Relaxed structures from a DFT study of Ni(cyclo[C(CHCH3)CHCHCHCH]) adsorbed on Si-terminated NiSi2(111)

They can include metastable forms and reference structures, such as a clean host or a free molecule. Learned potentials proposed many of the starting structures, and made any amorphous part.

A slab (C7H8Ni37Si72), relaxed in rev-vdW-DF2 with the first 54 atoms held:
124
Lattice="11.5344 0 0 -5.7672 9.9891 0 0 0 27.5" pbc="T T F"
Si 0 2.22 6
Si 3.845 2.22 6
Si 7.69 2.22 6
Si -1.922 5.55 6
Si 1.922 5.55 6
Si 5.767 5.55 6
Si -3.845 8.879 6
Si 0 8.879 6
Si 3.845 8.879 6
Ni 1.922 1.11 6.785
Ni 5.767 1.11 6.785
Ni 9.612 1.11 6.785
Ni 0 4.44 6.785
Ni 3.845 4.44 6.785
Ni 7.69 4.44 6.785
Ni -1.922 7.769 6.785
Ni 1.922 7.769 6.785
Ni 5.767 7.769 6.785
Si 0 0 7.57
Si 3.845 0 7.57
Si 7.69 0 7.57
Si -1.922 3.33 7.57
Si 1.922 3.33 7.57
Si 5.767 3.33 7.57
Si -3.845 6.659 7.57
Si 0 6.659 7.57
Si 3.845 6.659 7.57
Si 1.922 1.11 9.139
Si 5.767 1.11 9.139
Si 9.612 1.11 9.139
Si 0 4.44 9.139
Si 3.845 4.44 9.139
Si 7.69 4.44 9.139
Si -1.922 7.769 9.139
Si 1.922 7.769 9.139
Si 5.767 7.769 9.139
Ni 0 0 9.924
Ni 3.845 0 9.924
Ni 7.69 0 9.924
Ni -1.922 3.33 9.924
Ni 1.922 3.33 9.924
Ni 5.767 3.33 9.924
Ni -3.845 6.659 9.924
Ni 0 6.659 9.924
Ni 3.845 6.659 9.924
Si 0 2.22 10.709
Si 3.845 2.22 10.709
Si 7.69 2.22 10.709
Si -1.922 5.55 10.709
Si 1.922 5.55 10.709
Si 5.767 5.55 10.709
Si -3.845 8.879 10.709
Si 0 8.879 10.709
Si 3.845 8.879 10.709
Si -1.902 3.296 12.272
Si 1.949 3.308 12.283
Si 5.794 3.293 12.267
Si -3.805 6.64 12.27
Si 0.035 6.643 12.286
Si 3.861 6.644 12.27
Si -5.736 9.973 12.275
Si -1.878 9.976 12.284
Si 1.955 9.975 12.274
Ni -1.894 5.506 13.044
Ni 5.797 5.521 12.995
Ni 0.021 2.196 13.057
Ni 3.883 2.201 13.078
Ni 7.706 2.194 13.096
Ni 1.957 5.53 13.075
Ni -3.806 8.861 13.051
Ni 0.053 8.872 13.075
Ni 3.879 8.863 13.06
Si 1.954 1.09 13.842
Si -1.878 7.737 13.786
Si 5.804 7.743 13.815
Si 5.789 1.087 13.934
Si 9.64 1.089 13.875
Si 0.034 4.409 13.853
Si 3.88 4.414 13.865
Si 7.721 4.415 13.867
Si 1.967 7.754 13.884
Si 5.809 5.508 15.276
Si 0.036 2.175 15.444
Si -1.866 5.495 15.436
Si 3.905 8.852 15.448
Si 3.901 2.192 15.501
Si 7.692 2.186 15.494
Si 1.974 5.529 15.468
Si -3.763 8.844 15.453
Si 0.077 8.86 15.485
Ni -1.816 7.705 16.027
Ni 1.962 1.081 16.128
Ni 5.838 7.736 16.083
Ni 9.641 1.081 16.183
Ni 0.056 4.391 16.159
Ni 3.901 4.423 16.172
Ni 7.732 4.414 16.172
Ni 2 7.747 16.208
Ni 5.774 1.067 16.279
Si -1.881 3.308 16.889
Si 1.963 3.282 16.89
Si 0.045 6.628 16.897
Si 3.889 6.667 16.949
Si -5.701 9.93 16.901
Si 1.96 9.963 16.936
Si 5.81 3.284 17.022
Si -3.72 6.694 16.969
Si -1.963 9.854 17.003
Ni 5.806 5.565 17.508
C -3.402 7.031 18.927
C -2.319 9.43 18.926
H -2.473 6.485 19.137
C -3.447 8.486 19.132
H -1.371 8.919 19.177
H 2.446 1.327 19.397
C 6.832 6.499 19.415
H 4.212 1.379 19.559
C -4.739 8.793 19.59
C 3.325 0.746 19.716
H 6.667 5.454 19.694
C 6.056 7.592 19.789
H -5.093 9.787 19.857
H 5.032 7.543 20.157
H 3.231 0.543 20.795

A slab (C7H8Ni37Si72), relaxed in rev-vdW-DF2 with the first 54 atoms held:
124
Lattice="11.5344 0 0 -5.7672 9.9891 0 0 0 27.5" pbc="T T F"
Si 0 2.22 6
Si 3.845 2.22 6
Si 7.69 2.22 6
Si -1.922 5.55 6
Si 1.922 5.55 6
Si 5.767 5.55 6
Si -3.845 8.879 6
Si 0 8.879 6
Si 3.845 8.879 6
Ni 1.922 1.11 6.785
Ni 5.767 1.11 6.785
Ni 9.612 1.11 6.785
Ni 0 4.44 6.785
Ni 3.845 4.44 6.785
Ni 7.69 4.44 6.785
Ni -1.922 7.769 6.785
Ni 1.922 7.769 6.785
Ni 5.767 7.769 6.785
Si 0 0 7.57
Si 3.845 0 7.57
Si 7.69 0 7.57
Si -1.922 3.33 7.57
Si 1.922 3.33 7.57
Si 5.767 3.33 7.57
Si -3.845 6.659 7.57
Si 0 6.659 7.57
Si 3.845 6.659 7.57
Si 1.922 1.11 9.139
Si 5.767 1.11 9.139
Si 9.612 1.11 9.139
Si 0 4.44 9.139
Si 3.845 4.44 9.139
Si 7.69 4.44 9.139
Si -1.922 7.769 9.139
Si 1.922 7.769 9.139
Si 5.767 7.769 9.139
Ni 0 0 9.924
Ni 3.845 0 9.924
Ni 7.69 0 9.924
Ni -1.922 3.33 9.924
Ni 1.922 3.33 9.924
Ni 5.767 3.33 9.924
Ni -3.845 6.659 9.924
Ni 0 6.659 9.924
Ni 3.845 6.659 9.924
Si 0 2.22 10.709
Si 3.845 2.22 10.709
Si 7.69 2.22 10.709
Si -1.922 5.55 10.709
Si 1.922 5.55 10.709
Si 5.767 5.55 10.709
Si -3.845 8.879 10.709
Si 0 8.879 10.709
Si 3.845 8.879 10.709
Si -1.881 3.314 12.28
Si 1.954 3.305 12.279
Si 5.796 3.302 12.272
Si -3.803 6.649 12.271
Si 0.042 6.64 12.279
Si 3.855 6.641 12.26
Si -5.736 9.977 12.28
Si -1.883 9.967 12.284
Si 1.95 9.971 12.279
Ni 5.78 5.539 12.994
Ni 0.035 2.204 13.071
Ni 3.884 2.2 13.062
Ni 7.725 2.201 13.063
Ni -1.876 5.54 13.056
Ni 1.961 5.516 13.086
Ni 3.869 8.848 13.051
Ni -3.811 8.86 13.059
Ni 0.045 8.855 13.086
Si 9.652 1.079 13.823
Si 7.723 4.431 13.784
Si 5.798 7.75 13.835
Si 1.966 1.094 13.859
Si 5.805 1.094 13.873
Si 0.036 4.413 13.883
Si 3.888 4.405 13.883
Si 1.961 7.732 13.888
Si -1.884 7.751 13.88
Si 5.827 5.522 15.283
Si 3.885 8.829 15.434
Si -3.778 8.852 15.441
Si 0.066 2.183 15.481
Si 3.924 2.189 15.476
Si 7.765 2.207 15.463
Si -1.835 5.535 15.461
Si 1.996 5.487 15.484
Si 0.076 8.848 15.475
Ni 7.757 4.471 16.032
Ni 9.672 1.052 16.099
Ni 5.815 7.749 16.125
Ni 1.994 1.072 16.16
Ni 5.846 1.085 16.174
Ni 0.053 4.386 16.194
Ni 3.95 4.388 16.188
Ni 1.979 7.707 16.212
Ni -1.846 7.761 16.205
Si 2.002 3.296 16.93
Si 0.048 6.595 16.924
Si -3.763 6.664 16.878
Si 1.998 9.946 16.904
Si -5.72 9.967 16.884
Si -1.847 9.983 16.912
Si 9.601 3.275 16.957
Si 3.878 6.654 16.971
Si 6.023 3.266 17.079
Ni 5.811 5.612 17.557
H 9.034 1.913 18.937
C 9.206 3.002 18.893
C 6.573 3.237 19.01
C 7.963 3.736 19.231
C 5.697 4.416 19.336
H 6.312 2.264 19.447
H -0.235 2.759 19.441
H 4.638 4.331 19.573
H -0.813 4.425 19.595
C 7.902 5.056 19.609
C 6.527 5.51 19.64
C -1.103 3.372 19.731
H -2.774 5.702 19.791
H 6.19 6.457 20.059
H -1.304 3.205 20.801

A slab (C7H8Ni37Si72), relaxed in rev-vdW-DF2 with the first 54 atoms held:
124
Lattice="11.5344 0 0 -5.7672 9.9891 0 0 0 27.5" pbc="T T F"
Si 0 2.22 6
Si 3.845 2.22 6
Si 7.69 2.22 6
Si -1.922 5.55 6
Si 1.922 5.55 6
Si 5.767 5.55 6
Si -3.845 8.879 6
Si 0 8.879 6
Si 3.845 8.879 6
Ni 1.922 1.11 6.785
Ni 5.767 1.11 6.785
Ni 9.612 1.11 6.785
Ni 0 4.44 6.785
Ni 3.845 4.44 6.785
Ni 7.69 4.44 6.785
Ni -1.922 7.769 6.785
Ni 1.922 7.769 6.785
Ni 5.767 7.769 6.785
Si 0 0 7.57
Si 3.845 0 7.57
Si 7.69 0 7.57
Si -1.922 3.33 7.57
Si 1.922 3.33 7.57
Si 5.767 3.33 7.57
Si -3.845 6.659 7.57
Si 0 6.659 7.57
Si 3.845 6.659 7.57
Si 1.922 1.11 9.139
Si 5.767 1.11 9.139
Si 9.612 1.11 9.139
Si 0 4.44 9.139
Si 3.845 4.44 9.139
Si 7.69 4.44 9.139
Si -1.922 7.769 9.139
Si 1.922 7.769 9.139
Si 5.767 7.769 9.139
Ni 0 0 9.924
Ni 3.845 0 9.924
Ni 7.69 0 9.924
Ni -1.922 3.33 9.924
Ni 1.922 3.33 9.924
Ni 5.767 3.33 9.924
Ni -3.845 6.659 9.924
Ni 0 6.659 9.924
Ni 3.845 6.659 9.924
Si 0 2.22 10.709
Si 3.845 2.22 10.709
Si 7.69 2.22 10.709
Si -1.922 5.55 10.709
Si 1.922 5.55 10.709
Si 5.767 5.55 10.709
Si -3.845 8.879 10.709
Si 0 8.879 10.709
Si 3.845 8.879 10.709
Si -1.886 3.312 12.281
Si 1.96 3.314 12.275
Si 5.804 3.317 12.282
Si -3.821 6.637 12.279
Si 0.026 6.619 12.261
Si 3.88 6.639 12.277
Si -5.737 9.978 12.284
Si -1.901 9.976 12.269
Si 1.961 9.975 12.275
Ni 0.027 8.838 12.989
Ni 0.046 2.214 13.076
Ni 3.885 2.201 13.066
Ni 7.731 2.203 13.062
Ni -1.891 5.526 13.074
Ni 1.952 5.533 13.067
Ni 5.799 5.529 13.07
Ni -3.811 8.862 13.062
Ni 3.874 8.857 13.062
Si 5.813 1.076 13.807
Si 9.653 1.089 13.85
Si -1.89 7.745 13.849
Si 1.964 1.093 13.874
Si 0.037 4.428 13.888
Si 3.879 4.422 13.852
Si 7.717 4.415 13.871
Si 1.961 7.748 13.855
Si 5.801 7.748 13.857
Si 0.056 8.837 15.269
Si -3.795 8.865 15.444
Si 0.075 2.218 15.459
Si 3.92 2.197 15.468
Si 7.75 2.185 15.491
Si -1.874 5.517 15.462
Si 1.969 5.536 15.457
Si 5.812 5.522 15.481
Si 3.898 8.857 15.463
Ni 5.84 1.043 16.058
Ni 9.703 1.092 16.135
Ni 3.89 4.422 16.143
Ni -1.876 7.737 16.148
Ni 1.982 1.1 16.194
Ni 0.056 4.437 16.216
Ni 7.724 4.402 16.172
Ni 1.972 7.752 16.156
Ni 5.824 7.753 16.162
Si -1.874 3.312 16.893
Si 1.99 3.326 16.912
Si -3.807 6.621 16.893
Si 3.888 6.633 16.913
Si -5.712 9.969 16.9
Si -1.904 9.983 16.896
Si 5.787 3.249 16.984
Si 0.046 6.621 16.985
Si 2.035 9.987 17.024
Ni -0.012 8.872 17.522
C 5.616 3.007 18.94
H 8.412 2.257 18.983
C 7.918 0.072 19.119
H 4.524 2.916 19.088
C 7.657 1.491 19.164
C 6.289 1.717 19.267
H 5.638 5.148 19.361
C 0.864 9.406 19.431
H 3.113 9.609 19.38
C 5.663 0.438 19.495
H 7.225 4.368 19.525
C 6.146 4.229 19.693
H 4.616 0.3 19.765
H 0.78 8.405 19.855
H 5.981 4.116 20.777

A slab (C7H8Ni37Si72), relaxed in rev-vdW-DF2 with the first 54 atoms held:
124
Lattice="11.5344 0 0 -5.7672 9.9891 0 0 0 27.5" pbc="T T F"
Si 0 2.22 6
Si 3.845 2.22 6
Si 7.69 2.22 6
Si -1.922 5.55 6
Si 1.922 5.55 6
Si 5.767 5.55 6
Si -3.845 8.879 6
Si 0 8.879 6
Si 3.845 8.879 6
Ni 1.922 1.11 6.785
Ni 5.767 1.11 6.785
Ni 9.612 1.11 6.785
Ni 0 4.44 6.785
Ni 3.845 4.44 6.785
Ni 7.69 4.44 6.785
Ni -1.922 7.769 6.785
Ni 1.922 7.769 6.785
Ni 5.767 7.769 6.785
Si 0 0 7.57
Si 3.845 0 7.57
Si 7.69 0 7.57
Si -1.922 3.33 7.57
Si 1.922 3.33 7.57
Si 5.767 3.33 7.57
Si -3.845 6.659 7.57
Si 0 6.659 7.57
Si 3.845 6.659 7.57
Si 1.922 1.11 9.139
Si 5.767 1.11 9.139
Si 9.612 1.11 9.139
Si 0 4.44 9.139
Si 3.845 4.44 9.139
Si 7.69 4.44 9.139
Si -1.922 7.769 9.139
Si 1.922 7.769 9.139
Si 5.767 7.769 9.139
Ni 0 0 9.924
Ni 3.845 0 9.924
Ni 7.69 0 9.924
Ni -1.922 3.33 9.924
Ni 1.922 3.33 9.924
Ni 5.767 3.33 9.924
Ni -3.845 6.659 9.924
Ni 0 6.659 9.924
Ni 3.845 6.659 9.924
Si 0 2.22 10.709
Si 3.845 2.22 10.709
Si 7.69 2.22 10.709
Si -1.922 5.55 10.709
Si 1.922 5.55 10.709
Si 5.767 5.55 10.709
Si -3.845 8.879 10.709
Si 0 8.879 10.709
Si 3.845 8.879 10.709
Si -1.882 3.31 12.265
Si 1.951 3.324 12.275
Si 5.798 3.321 12.277
Si -3.819 6.637 12.282
Si 0.038 6.613 12.28
Si 3.882 6.64 12.284
Si -5.742 9.987 12.275
Si -1.903 9.968 12.277
Si 1.961 9.961 12.27
Ni 3.863 2.211 13.046
Ni 7.741 2.201 13.031
Ni 0.038 8.831 13.027
Ni -3.835 8.87 13.046
Ni 0.04 2.22 13.087
Ni -1.893 5.505 13.061
Ni 1.971 5.524 13.094
Ni 5.802 5.528 13.076
Ni 3.883 8.867 13.06
Si 5.801 1.084 13.719
Si -1.902 7.739 13.779
Si 1.957 1.096 13.869
Si 9.654 1.098 13.86
Si 0.04 4.438 13.914
Si 3.89 4.412 13.909
Si 7.721 4.403 13.878
Si 1.967 7.748 13.857
Si 5.793 7.746 13.868
Si 3.881 2.212 15.44
Si 7.73 2.166 15.398
Si 0.049 8.777 15.407
Si -3.827 8.855 15.437
Si 0.059 2.232 15.477
Si -1.898 5.486 15.468
Si 2.006 5.522 15.512
Si 5.822 5.513 15.483
Si 3.907 8.863 15.452
Ni 5.774 1.01 15.931
Ni -1.93 7.705 16.026
Ni 1.976 1.095 16.179
Ni 9.667 1.101 16.169
Ni 7.702 4.347 16.198
Ni 3.942 4.381 16.243
Ni 0.058 4.471 16.241
Ni 5.809 7.744 16.177
Ni 2 7.761 16.159
Si 7.687 0.022 16.916
Si -1.872 3.317 16.911
Si 1.976 3.309 16.942
Si -3.793 6.609 16.893
Si 3.897 6.631 16.925
Si -1.849 9.899 16.87
Si -5.715 9.973 16.894
Si 5.846 3.085 17.017
Si 0.01 6.787 16.998
Ni 6.075 1.004 18.282
C -0.24 7.339 18.928
C -1.687 9.567 18.892
H -1.199 6.817 19.105
H -2.656 9.075 19.085
C -0.45 8.781 19.186
C 4.315 0.901 19.528
H 1.862 7.132 19.487
H 3.567 1.693 19.559
H 0.935 5.623 19.562
C 0.882 6.706 19.753
C 0.438 9.631 19.899
C 5.55 0.896 20.203
H 1.403 9.323 20.294
H 0.719 6.858 20.833
H 5.936 1.677 20.855

A slab (C7H8Ni37Si72), relaxed in rev-vdW-DF2 with the first 54 atoms held:
124
Lattice="11.5344 0 0 -5.7672 9.9891 0 0 0 27.5" pbc="T T F"
Si 0 2.22 6
Si 3.845 2.22 6
Si 7.69 2.22 6
Si -1.922 5.55 6
Si 1.922 5.55 6
Si 5.767 5.55 6
Si -3.845 8.879 6
Si 0 8.879 6
Si 3.845 8.879 6
Ni 1.922 1.11 6.785
Ni 5.767 1.11 6.785
Ni 9.612 1.11 6.785
Ni 0 4.44 6.785
Ni 3.845 4.44 6.785
Ni 7.69 4.44 6.785
Ni -1.922 7.769 6.785
Ni 1.922 7.769 6.785
Ni 5.767 7.769 6.785
Si 0 0 7.57
Si 3.845 0 7.57
Si 7.69 0 7.57
Si -1.922 3.33 7.57
Si 1.922 3.33 7.57
Si 5.767 3.33 7.57
Si -3.845 6.659 7.57
Si 0 6.659 7.57
Si 3.845 6.659 7.57
Si 1.922 1.11 9.139
Si 5.767 1.11 9.139
Si 9.612 1.11 9.139
Si 0 4.44 9.139
Si 3.845 4.44 9.139
Si 7.69 4.44 9.139
Si -1.922 7.769 9.139
Si 1.922 7.769 9.139
Si 5.767 7.769 9.139
Ni 0 0 9.924
Ni 3.845 0 9.924
Ni 7.69 0 9.924
Ni -1.922 3.33 9.924
Ni 1.922 3.33 9.924
Ni 5.767 3.33 9.924
Ni -3.845 6.659 9.924
Ni 0 6.659 9.924
Ni 3.845 6.659 9.924
Si 0 2.22 10.709
Si 3.845 2.22 10.709
Si 7.69 2.22 10.709
Si -1.922 5.55 10.709
Si 1.922 5.55 10.709
Si 5.767 5.55 10.709
Si -3.845 8.879 10.709
Si 0 8.879 10.709
Si 3.845 8.879 10.709
Si -1.883 3.307 12.274
Si 1.94 3.307 12.272
Si 5.808 3.311 12.287
Si -3.817 6.629 12.27
Si 0.034 6.637 12.275
Si 3.872 6.635 12.282
Si -5.757 9.975 12.265
Si -1.888 9.978 12.27
Si 1.965 9.975 12.284
Ni 3.863 2.207 13.046
Ni -3.825 8.866 12.995
Ni 0.027 2.186 13.099
Ni 7.75 2.204 13.076
Ni -1.887 5.526 13.057
Ni 1.947 5.518 13.055
Ni 5.804 5.529 13.074
Ni 0.035 8.86 13.051
Ni 3.881 8.858 13.081
Si 5.802 1.098 13.795
Si 1.955 7.741 13.838
Si -1.893 7.75 13.809
Si 1.96 1.085 13.874
Si 9.645 1.072 13.936
Si 0.031 4.411 13.873
Si 3.873 4.42 13.853
Si 7.736 4.417 13.882
Si 5.801 7.747 13.864
Si -3.801 8.841 15.275
Si 3.887 2.195 15.441
Si -1.858 5.516 15.443
Si 1.964 5.5 15.441
Si 0.07 8.869 15.449
Si 0.032 2.141 15.498
Si 7.772 2.196 15.488
Si 5.834 5.513 15.466
Si 3.903 8.843 15.501
Ni 5.826 1.133 16.04
Ni -1.858 7.748 16.076
Ni 1.973 7.715 16.122
Ni 1.984 1.06 16.181
Ni 0.049 4.38 16.181
Ni 3.893 4.415 16.16
Ni 7.768 4.42 16.206
Ni 5.837 7.733 16.171
Ni 9.638 1.036 16.283
Si -1.869 3.283 16.936
Si 1.982 3.283 16.894
Si 5.82 3.291 16.89
Si -3.763 6.599 16.942
Si 0.036 6.65 16.888
Si 3.876 6.627 16.895
Si 1.848 9.915 17.007
Si -5.726 9.954 17.028
Si -1.766 9.975 16.981
Ni -3.754 8.811 17.507
C 4.467 0.058 18.947
C 1.326 9.736 18.926
C -0.07 9.262 19.121
H 4.461 1.133 19.168
H 6.81 1.902 19.228
H 2.011 8.949 19.287
C -2.414 9.187 19.427
H 8.463 1.33 19.544
C 7.399 1.069 19.646
C -0.46 7.984 19.554
H -3.398 9.568 19.716
H 0.23 7.179 19.802
C -1.867 7.953 19.768
H -2.428 7.09 20.123
H 7.159 0.989 20.718
